Relaxed structures: Fm-3m RbH(100) on P21/m ZrSe3(001)

6 cells of RbH(100) on 5 of ZrSe3(001), with [01-3] along [120]; the film is strained by −0.2% and −4.2% in the plane and +0.4% along its normal. The learned potential PET-MAD placed the film on the substrate, for up to three pairs of terminations. DFT then relaxed up to 6 Å on each side of the interface, with the rest of the substrate held and the rest of the film rigid, and the same atoms of each slab alone.

The interface (42 H, 42 Rb, 90 Se and 30 Zr atoms), relaxed in r2SCAN+rVV10:
204
Lattice="-7.522 5.4177 0 -3.761 -10.8353 0 0 0 60.48" pbc="T T F"
Se -6.589 -8.68 6.918
Se -10.341 -5.603 6.893
Se -6.58 -5.603 6.893
Se -2.819 -5.603 6.893
Se -10.35 -3.263 6.918
Se -6.589 -3.263 6.918
Se -2.828 -3.263 6.918
Se -6.58 -0.185 6.893
Se -2.819 -0.185 6.893
Se -6.589 2.155 6.918
Zr -4.704 -9.857 8.538
Zr -8.465 -4.44 8.538
Zr -4.704 -4.44 8.538
Zr -8.465 0.978 8.538
Zr -4.704 0.978 8.538
Se -8.462 -7.146 9.525
Se -4.701 -7.146 9.525
Se -8.462 -1.728 9.525
Se -4.701 -1.728 9.525
Se -0.94 -1.728 9.525
Se -10.344 -4.44 10.52
Se -6.583 -4.44 10.52
Se -2.822 -4.44 10.52
Se -6.583 0.977 10.52
Se -2.822 0.977 10.52
Zr -6.582 -7.147 11.507
Zr -2.821 -7.147 11.507
Zr -6.582 -1.729 11.507
Zr -2.821 -1.729 11.507
Zr -6.582 3.689 11.507
Se -4.701 -8.345 13.111
Se -8.462 -2.928 13.111
Se -4.701 -2.928 13.111
Se -8.462 2.49 13.111
Se -4.701 2.49 13.111
Se -8.462 -5.992 13.168
Se -4.701 -5.992 13.168
Se -8.462 -0.574 13.168
Se -4.701 -0.574 13.168
Se -0.94 -0.574 13.168
Se -10.343 -4.362 16.348
Se -6.582 -4.361 16.348
Se -2.821 -4.362 16.348
Se -6.582 1.056 16.348
Se -2.821 1.056 16.348
Se -6.582 -7.425 16.405
Se -2.821 -7.425 16.405
Se -6.582 -2.008 16.405
Se -2.821 -2.008 16.405
Se -6.582 3.41 16.405
Zr -4.701 -8.624 18.01
Zr -8.462 -3.206 18.01
Zr -4.701 -3.206 18.01
Zr -8.462 2.211 18.01
Zr -4.701 2.211 18.01
Se -8.462 -5.911 18.982
Se -4.701 -5.911 18.982
Se -8.462 -0.493 18.982
Se -4.701 -0.493 18.982
Se -0.94 -0.493 18.982
Se -6.582 -8.626 19.998
Se -10.343 -3.208 19.998
Se -6.582 -3.208 19.998
Se -2.821 -3.208 19.998
Se -6.582 2.209 19.998
Zr -10.343 -5.913 20.971
Zr -6.582 -5.913 20.971
Zr -2.821 -5.913 20.971
Zr -6.582 -0.495 20.971
Zr -2.821 -0.495 20.971
Se -8.462 -7.112 22.575
Se -4.701 -7.112 22.575
Se -8.462 -4.758 22.632
Se -4.701 -4.758 22.632
Se -8.462 -1.694 22.575
Se -4.701 -1.694 22.575
Se -0.94 -1.694 22.575
Se -8.462 0.66 22.632
Se -4.701 0.66 22.632
Se -0.94 0.66 22.632
Se -6.582 -8.545 25.812
Se -10.343 -3.128 25.812
Se -6.582 -3.128 25.812
Se -2.821 -3.128 25.812
Se -6.582 2.29 25.812
Se -6.582 -6.191 25.869
Se -2.821 -6.191 25.869
Se -6.582 -0.774 25.869
Se -2.821 -0.774 25.869
Se -6.582 4.644 25.869
Zr -8.462 -7.39 27.474
Zr -4.701 -7.39 27.474
Zr -8.462 -1.972 27.474
Zr -4.701 -1.972 27.474
Zr -0.94 -1.972 27.474
Se -4.702 -10.096 28.452
Se -8.463 -4.679 28.452
Se -4.699 -4.681 28.456
Se -8.462 0.738 28.452
Se -4.705 0.741 28.456
Se -6.582 -7.391 29.456
Se -2.823 -7.392 29.453
Se -6.578 -1.972 29.454
Se -2.825 -1.975 29.454
Se -6.58 3.445 29.453
Zr -10.343 -4.678 30.442
Zr -6.585 -4.681 30.438
Zr -2.811 -4.687 30.444
Zr -6.591 0.741 30.446
Zr -2.821 0.739 30.44
Se -4.707 -5.909 32.049
Se -8.457 -3.433 32.018
Se -8.458 -0.495 32.047
Se -0.942 -0.51 32.007
Se -8.468 1.97 32.041
Se -4.702 -8.901 32.064
Se -8.464 -5.879 32.06
Se -4.697 -3.488 32.056
Se -4.702 -0.459 32.064
Se -4.705 1.962 32.056
Rb -6.648 -7.543 35.023
Rb -2.877 -5.734 35.195
Rb -6.656 1.459 35.18
Rb -4.791 -2.123 35.386
Rb -8.553 -3.966 35.475
Rb -1.017 -0.318 35.472
H -3.838 -8.428 35.682
H -9.486 -6.686 35.661
H -5.728 -4.863 35.657
H -1.969 -3.042 35.677
H -7.596 -1.233 35.678
H -3.828 0.605 35.661
Rb -3.848 -8.438 38.51
Rb -9.443 -6.683 38.497
Rb -5.689 -4.869 38.492
Rb -1.937 -3.054 38.509
Rb -7.589 -1.228 38.51
Rb -3.83 0.59 38.494
H -6.647 -7.555 38.637
H -2.879 -5.75 38.594
H -8.534 -3.951 38.562
H -4.766 -2.138 38.556
H -0.999 -0.333 38.562
H -6.651 1.467 38.592
H -3.817 -8.473 41.552
Rb -6.638 -7.57 41.552
H -9.459 -6.667 41.552
Rb -2.877 -5.764 41.552
H -5.698 -4.862 41.552
Rb -8.519 -3.959 41.552
H -1.937 -3.056 41.552
Rb -4.758 -2.153 41.552
H -7.578 -1.25 41.552
Rb -0.997 -0.347 41.552
H -3.817 0.556 41.552
Rb -6.638 1.459 41.552
Rb -3.817 -8.473 44.546
H -6.638 -7.57 44.546
Rb -9.459 -6.667 44.546
H -2.877 -5.764 44.546
Rb -5.698 -4.862 44.546
H -8.519 -3.959 44.546
Rb -1.937 -3.056 44.546
H -4.758 -2.153 44.546
Rb -7.578 -1.25 44.546
H -0.997 -0.347 44.546
Rb -3.817 0.556 44.546
H -6.638 1.459 44.546
H -3.817 -8.473 47.54
Rb -6.638 -7.57 47.54
H -9.459 -6.667 47.54
Rb -2.877 -5.764 47.54
H -5.698 -4.862 47.54
Rb -8.519 -3.959 47.54
H -1.937 -3.056 47.54
Rb -4.758 -2.153 47.54
H -7.578 -1.25 47.54
Rb -0.997 -0.347 47.54
H -3.817 0.556 47.54
Rb -6.638 1.459 47.54
Rb -3.807 -8.466 50.531
H -6.639 -7.567 50.545
Rb -9.449 -6.66 50.531
H -2.878 -5.761 50.545
Rb -5.688 -4.854 50.531
H -8.519 -3.955 50.545
Rb -1.927 -3.048 50.531
H -4.758 -2.149 50.545
Rb -7.569 -1.242 50.531
H -0.997 -0.343 50.545
Rb -3.807 0.564 50.531
H -6.639 1.463 50.545
H -3.824 -8.477 53.445
H -9.466 -6.671 53.445
H -5.705 -4.865 53.445
H -1.944 -3.06 53.445
H -7.585 -1.254 53.445
H -3.824 0.552 53.445
Rb -6.64 -7.572 53.526
Rb -2.879 -5.766 53.526
Rb -8.52 -3.96 53.526
Rb -4.759 -2.154 53.526
Rb -0.998 -0.348 53.526
Rb -6.64 1.457 53.526

The strained slab of Fm-3m RbH(100) alone (42 H and 42 Rb atoms), relaxed in r2SCAN+rVV10:
84
Lattice="-7.522 5.4177 0 -3.761 -10.8353 0 0 0 32" pbc="T T F"
Rb -6.654 -7.586 7.011
Rb -2.885 -5.785 7.026
Rb -8.529 -3.971 7.045
Rb -4.769 -2.172 7.018
Rb -1.007 -0.367 7.034
Rb -6.648 1.439 7.04
H -3.836 -8.489 7.114
H -9.47 -6.682 7.123
H -5.712 -4.883 7.113
H -1.954 -3.078 7.113
H -7.588 -1.267 7.121
H -3.837 0.535 7.107
Rb -3.824 -8.473 10.045
H -6.644 -7.582 10.014
Rb -9.454 -6.679 10.044
H -2.874 -5.781 10.017
Rb -5.703 -4.876 10.037
H -8.523 -3.969 10.022
Rb -1.944 -3.07 10.042
H -4.763 -2.169 10.015
Rb -7.571 -1.259 10.041
H -0.996 -0.357 10.014
Rb -3.813 0.545 10.035
H -6.643 1.448 10.021
H -3.814 -8.486 13.014
Rb -6.635 -7.583 13.014
H -9.455 -6.68 13.014
Rb -2.874 -5.777 13.014
H -5.694 -4.874 13.014
Rb -8.515 -3.971 13.014
H -1.933 -3.068 13.014
Rb -4.754 -2.166 13.014
H -7.575 -1.262 13.014
Rb -0.993 -0.36 13.014
H -3.814 0.543 13.014
Rb -6.635 1.446 13.014
Rb -3.814 -8.486 16.008
H -6.635 -7.583 16.008
Rb -9.455 -6.68 16.008
H -2.874 -5.777 16.008
Rb -5.694 -4.874 16.008
H -8.515 -3.971 16.008
Rb -1.933 -3.068 16.008
H -4.754 -2.166 16.008
Rb -7.575 -1.262 16.008
H -0.993 -0.36 16.008
Rb -3.814 0.543 16.008
H -6.635 1.446 16.008
H -3.814 -8.486 19.002
Rb -6.635 -7.583 19.002
H -9.455 -6.68 19.002
Rb -2.874 -5.777 19.002
H -5.694 -4.874 19.002
Rb -8.515 -3.971 19.002
H -1.933 -3.068 19.002
Rb -4.754 -2.166 19.002
H -7.575 -1.262 19.002
Rb -0.993 -0.36 19.002
H -3.814 0.543 19.002
Rb -6.635 1.446 19.002
Rb -3.804 -8.479 21.994
H -6.635 -7.58 22.008
Rb -9.445 -6.673 21.994
H -2.874 -5.774 22.008
Rb -5.684 -4.867 21.994
H -8.516 -3.968 22.008
Rb -1.923 -3.061 21.994
H -4.755 -2.162 22.008
Rb -7.565 -1.255 21.994
H -0.994 -0.356 22.008
Rb -3.804 0.551 21.994
H -6.635 1.45 22.008
H -3.821 -8.49 24.908
H -9.462 -6.684 24.908
H -5.701 -4.878 24.908
H -1.94 -3.072 24.908
H -7.582 -1.267 24.908
H -3.821 0.539 24.908
Rb -6.636 -7.585 24.989
Rb -2.875 -5.779 24.989
Rb -8.517 -3.973 24.989
Rb -4.756 -2.167 24.989
Rb -0.995 -0.361 24.989
Rb -6.636 1.445 24.989
